Relaxed structures: P21/c NdS2(100) on P-4m2 InGaP2(001) [zincblende (100)]

2 cells of NdS2(100) on 4 of InGaP2(001), with [010] along [010]; the film is strained by −0.9% and −1.2% in the plane and +0.9% along its normal. The learned potential PET-MAD placed the film on the substrate, for up to three pairs of terminations. DFT then relaxed up to 6 Å on each side of the interface, with the rest of the substrate held and the rest of the film rigid, and the same atoms of each slab alone.

The interface (16 Ga, 16 In, 24 Nd, 32 P and 48 S atoms), relaxed in r2SCAN+rVV10:
136
Lattice="0 7.9693 0 -7.9693 0 0 0 0 60.48" pbc="T T F"
Ga -5.976 1.992 7.506
Ga -1.991 5.976 7.506
P -1.993 0.193 7.592
P -1.99 3.791 7.592
P -5.978 4.178 7.592
P -5.975 7.776 7.592
In -3.985 3.983 9.231
In -0.001 3.982 9.233
In -3.985 7.967 9.233
In -0.001 7.968 9.231
P -3.982 1.99 10.792
P -0.002 1.989 10.791
P -7.967 5.975 10.792
P -3.987 5.973 10.791
Ga -5.977 1.992 12.088
Ga -1.992 1.992 12.088
Ga -5.977 5.977 12.088
Ga -1.992 5.977 12.088
P -5.977 0 13.395
P -1.992 0 13.395
P -5.977 3.985 13.395
P -1.992 3.985 13.395
In -3.985 0 14.943
In 0 0 14.943
In -3.985 3.985 14.943
In 0 3.985 14.943
P -3.985 1.992 16.491
P 0 1.992 16.491
P -3.985 5.977 16.491
P 0 5.977 16.491
Ga -5.977 1.992 17.798
Ga -1.992 1.992 17.798
Ga -5.977 5.977 17.798
Ga -1.992 5.977 17.798
P -5.977 0 19.104
P -1.992 0 19.104
P -5.977 3.985 19.104
P -1.992 3.985 19.104
In -3.985 0 20.652
In 0 0 20.652
In -3.985 3.985 20.652
In 0 3.985 20.652
P -3.985 1.992 22.2
P 0 1.992 22.2
P -3.985 5.977 22.2
P 0 5.977 22.2
Ga -5.977 1.992 23.507
Ga -1.992 1.992 23.507
Ga -5.977 5.977 23.507
Ga -1.992 5.977 23.507
P -1.992 0.009 24.821
P -5.978 3.992 24.817
P -1.994 3.977 24.817
P -5.977 7.961 24.821
In -3.984 0 26.384
In 0.001 -0.001 26.383
In -3.986 3.982 26.376
In -0.002 3.986 26.376
P -7.755 1.997 27.949
P -3.771 5.971 27.95
P -0.22 5.979 27.95
P -4.205 1.989 27.95
Ga -1.996 2.046 28.395
Ga -5.98 5.923 28.395
S -1.97 0.091 30.248
S -5.955 7.877 30.247
S -2.022 3.812 30.259
S -6.007 4.156 30.258
Nd -7.903 2.137 31.049
Nd -3.919 5.83 31.05
Nd -3.998 1.818 31.059
Nd -0.014 6.149 31.058
S -0.148 0.377 33.281
S -1.878 1.63 33.323
S -5.869 2.36 33.286
S -4.138 3.619 33.255
S -0.152 4.349 33.255
S -1.884 5.607 33.287
S -5.863 6.338 33.322
S -4.133 7.591 33.281
Nd -6.041 0.132 35.528
Nd -2.049 3.848 35.529
Nd -6.041 4.117 35.528
Nd -2.049 7.833 35.529
S -4.013 1.957 36.286
S -0.028 2.031 36.29
S -4.013 5.942 36.286
S -0.028 6.016 36.29
S -5.992 0.034 38.446
S -2.013 3.945 38.444
S -5.992 4.018 38.446
S -2.013 7.929 38.444
Nd -3.967 1.861 39.203
Nd -7.959 2.13 39.207
Nd -3.967 5.846 39.203
Nd -7.959 6.114 39.207
S -0.164 0.375 41.433
S -4.159 3.627 41.434
S -0.164 4.359 41.433
S -4.159 7.612 41.434
S -1.877 1.615 41.469
S -5.852 2.345 41.469
S -1.877 5.6 41.469
S -5.852 6.33 41.469
Nd -6.043 0.132 43.698
Nd -2.052 3.848 43.698
Nd -6.043 4.117 43.698
Nd -2.052 7.833 43.698
S -4.016 1.957 44.455
S -0.03 2.031 44.46
S -4.016 5.942 44.455
S -0.03 6.016 44.46
S -5.994 0.034 46.616
S -2.015 3.945 46.614
S -5.994 4.018 46.616
S -2.015 7.929 46.614
Nd -3.97 1.861 47.373
Nd -7.961 2.13 47.376
Nd -3.97 5.846 47.373
Nd -7.961 6.114 47.376
S -0.171 0.366 49.655
S -1.876 1.618 49.691
S -5.858 2.367 49.691
S -4.152 3.615 49.656
S -0.171 4.351 49.655
S -1.876 5.602 49.691
S -5.858 6.351 49.691
S -4.152 7.599 49.656
Nd -6.044 0.147 51.95
Nd -2.058 3.844 51.954
Nd -6.044 4.131 51.95
Nd -2.058 7.829 51.954
S -4.01 1.942 52.804
S -0.025 2.047 52.804
S -4.01 5.926 52.804
S -0.025 6.032 52.804

The strained slab of P21/c NdS2(100) alone (24 Nd and 48 S atoms), relaxed in r2SCAN+rVV10:
72
Lattice="0 7.9693 0 -7.9693 0 0 0 0 35.84" pbc="T T F"
S -6.01 0.061 6.676
S -2.025 3.921 6.676
S -6.01 4.046 6.676
S -2.025 7.905 6.676
Nd -3.959 1.819 7.532
Nd -7.944 2.162 7.532
Nd -3.96 5.804 7.532
Nd -7.944 6.147 7.532
S -0.166 0.375 9.734
S -4.151 3.606 9.733
S -0.166 4.36 9.734
S -4.151 7.591 9.733
S -1.9 1.633 9.773
S -5.885 2.349 9.772
S -1.9 5.617 9.773
S -5.885 6.334 9.772
Nd -6.055 0.132 11.997
Nd -2.064 3.848 11.998
Nd -6.055 4.117 11.997
Nd -2.064 7.833 11.998
S -4.027 1.957 12.755
S -0.042 2.031 12.759
S -4.027 5.942 12.755
S -0.042 6.016 12.759
S -6.006 0.034 14.915
S -2.027 3.945 14.913
S -6.006 4.019 14.915
S -2.027 7.929 14.913
Nd -3.981 1.861 15.672
Nd -0.004 2.13 15.676
Nd -3.981 5.846 15.672
Nd -0.004 6.114 15.676
S -0.178 0.375 17.902
S -1.891 1.615 17.938
S -5.867 2.345 17.938
S -4.174 3.628 17.903
S -0.178 4.36 17.902
S -1.891 5.6 17.938
S -5.867 6.33 17.938
S -4.174 7.612 17.903
Nd -6.058 0.132 20.167
Nd -2.066 3.848 20.167
Nd -6.058 4.117 20.167
Nd -2.066 7.833 20.167
S -4.03 1.957 20.924
S -0.044 2.031 20.929
S -4.03 5.942 20.924
S -0.044 6.016 20.929
S -6.009 0.034 23.085
S -2.03 3.945 23.083
S -6.009 4.019 23.085
S -2.03 7.929 23.083
Nd -3.984 1.861 23.841
Nd -0.006 2.13 23.845
Nd -3.984 5.846 23.841
Nd -0.006 6.114 23.845
S -0.185 0.367 26.124
S -4.166 3.615 26.124
S -0.185 4.351 26.124
S -4.166 7.599 26.124
S -1.89 1.618 26.16
S -5.873 2.367 26.16
S -1.89 5.603 26.16
S -5.873 6.351 26.16
Nd -6.059 0.147 28.419
Nd -2.072 3.844 28.423
Nd -6.059 4.131 28.419
Nd -2.072 7.829 28.423
S -4.025 1.942 29.273
S -0.04 2.047 29.272
S -4.025 5.927 29.273
S -0.04 6.032 29.272

The interface (16 Ga, 16 In, 24 Nd, 32 P and 48 S atoms), relaxed in r2SCAN+rVV10:
136
Lattice="0 7.9693 0 -7.9693 0 0 0 0 60.48" pbc="T T F"
In -0.005 0.008 7.501
In -3.99 3.993 7.501
P -3.988 1.636 7.838
P -0.003 2.363 7.838
P -0.003 5.621 7.838
P -3.988 6.348 7.838
Ga -5.981 1.993 9.229
Ga -1.998 1.993 9.229
Ga -5.983 5.978 9.229
Ga -1.997 5.978 9.229
P -5.991 0 10.561
P -1.978 0 10.562
P -5.963 3.985 10.562
P -2.006 3.985 10.561
In -3.985 0 12.108
In 0 0 12.108
In -3.985 3.985 12.108
In 0 3.985 12.108
P -3.985 1.992 13.656
P 0 1.992 13.656
P -3.985 5.977 13.656
P 0 5.977 13.656
Ga -5.977 1.992 14.963
Ga -1.992 1.992 14.963
Ga -5.977 5.977 14.963
Ga -1.992 5.977 14.963
P -5.977 0 16.269
P -1.992 0 16.269
P -5.977 3.985 16.269
P -1.992 3.985 16.269
In -3.985 0 17.817
In 0 0 17.817
In -3.985 3.985 17.817
In 0 3.985 17.817
P -3.985 1.992 19.366
P 0 1.992 19.366
P -3.985 5.977 19.366
P 0 5.977 19.366
Ga -5.977 1.992 20.672
Ga -1.992 1.992 20.672
Ga -5.977 5.977 20.672
Ga -1.992 5.977 20.672
P -5.977 0 21.979
P -1.992 0 21.979
P -5.977 3.985 21.979
P -1.992 3.985 21.979
In -3.985 0 23.527
In 0 0 23.527
In -3.985 3.985 23.527
In 0 3.985 23.527
P -3.986 1.971 25.083
P -0.001 2.013 25.083
P -3.986 5.997 25.082
P -0.002 5.958 25.081
Ga -5.978 1.995 26.425
Ga -1.993 1.992 26.426
Ga -5.979 5.981 26.424
Ga -1.994 5.975 26.424
P -6.365 0.006 27.783
P -5.591 3.993 27.783
P -2.38 3.981 27.784
P -1.607 7.964 27.783
In -0.001 3.991 28.221
In -3.986 7.965 28.221
S -3.979 1.928 30.259
S -7.964 2.057 30.259
S -0.021 5.844 30.28
S -4.005 6.111 30.279
Nd -6 0.155 31.048
Nd -2.015 3.83 31.049
Nd -5.911 4.127 31.043
Nd -1.927 7.827 31.044
S -3.873 0.361 33.312
S -2.142 1.616 33.269
S -6.126 2.37 33.27
S -7.857 3.623 33.313
S -3.877 4.348 33.286
S -2.146 5.609 33.255
S -6.13 6.346 33.255
S -7.862 7.607 33.287
Nd -0.057 1.857 35.526
Nd -4.049 2.125 35.525
Nd -0.057 5.841 35.526
Nd -4.049 6.11 35.525
S -6.005 0.04 36.287
S -6.005 4.025 36.287
S -2.021 3.95 36.283
S -2.021 7.935 36.283
S -4 2.027 38.443
S -0.021 1.953 38.441
S -0.021 5.938 38.441
S -4 6.012 38.443
Nd -5.967 0.138 39.204
Nd -1.975 3.854 39.2
Nd -5.967 4.123 39.204
Nd -1.975 7.839 39.2
S -2.167 1.636 41.431
S -6.141 2.368 41.429
S -2.167 5.621 41.431
S -6.141 6.353 41.429
S -3.86 0.354 41.466
S -7.854 3.609 41.466
S -3.86 4.339 41.466
S -7.854 7.593 41.466
Nd -0.06 1.857 43.695
Nd -4.051 2.125 43.694
Nd -0.06 5.841 43.695
Nd -4.051 6.11 43.694
S -6.007 0.04 44.457
S -6.007 4.025 44.457
S -2.024 3.95 44.452
S -2.024 7.935 44.452
S -4.002 2.027 46.612
S -0.023 1.953 46.611
S -0.023 5.938 46.611
S -4.002 6.012 46.612
Nd -5.969 0.138 47.373
Nd -1.978 3.854 47.369
Nd -5.969 4.123 47.373
Nd -1.978 7.839 47.369
S -3.866 0.375 49.687
S -2.16 1.623 49.652
S -6.148 2.36 49.652
S -7.853 3.611 49.688
S -3.866 4.36 49.687
S -2.16 5.608 49.652
S -6.148 6.345 49.652
S -7.853 7.596 49.688
Nd -4.053 2.14 51.947
Nd -4.053 6.125 51.947
Nd -0.066 1.853 51.951
Nd -0.066 5.837 51.951
S -6.003 0.056 52.8
S -2.018 3.935 52.801
S -6.003 4.041 52.8
S -2.018 7.92 52.801
